Relaxed crystal structures

Ca2Ni3Ge (R-3m), relaxed in r2SCAN:
{"group": "R-3m", "cell": {"a": 5.253, "c": 11.988}, "sites": [["Ca", "6c", 0, 0, 0.3748], ["Ni", "9d", 0.5, 0, 0.5], ["Ge", "3a", 0, 0, 0]]}

CaNi3B2 (P6/mmm), relaxed in r2SCAN:
{"group": "P6/mmm", "cell": {"a": 4.998, "c": 3.027}, "sites": [["Ca", "1a", 0, 0, 0], ["B", "2c", "1/3", "2/3", 0], ["Ni", "3g", 0.5, 0, 0.5]]}

Ca2Ni3Be (R-3m), relaxed in r2SCAN:
{"group": "R-3m", "cell": {"a": 5.155, "c": 11.619}, "sites": [["Ca", "6c", 0, 0, 0.3732], ["Ni", "9d", 0.5, 0, 0.5], ["Be", "3a", 0, 0, 0]]}

Ca3Ni5Si (P-3m1), relaxed in r2SCAN:
{"group": "P-3m1", "cell": {"a": 5.178, "c": 11.849}, "sites": [["Ca", "2c", 0, 0, 0.3754], ["Ca", "2d", "1/3", "2/3", 0.0361], ["Ca", "2d", "1/3", "2/3", 0.2895], ["Ni", "1a", 0, 0, 0], ["Ni", "3f", 0.5, 0, 0.5], ["Ni", "6i", 0.8357, 0.1643, 0.1714], ["Si", "2d", "1/3", "2/3", 0.6628]]}

Ca2Ni5B2 (R-3m), relaxed in r2SCAN:
{"group": "R-3m", "cell": {"a": 5.131, "c": 29.581}, "sites": [["Ca", "6c", 0, 0, 0.0504], ["Ca", "6c", 0, 0, 0.1523], ["Ni", "3b", 0, 0, 0.5], ["Ni", "9e", 0.5, 0, 0], ["Ni", "18h", 0.4968, 0.5032, 0.0939], ["B", "6c", 0, 0, 0.2829], ["B", "6c", 0, 0, 0.3819]]}
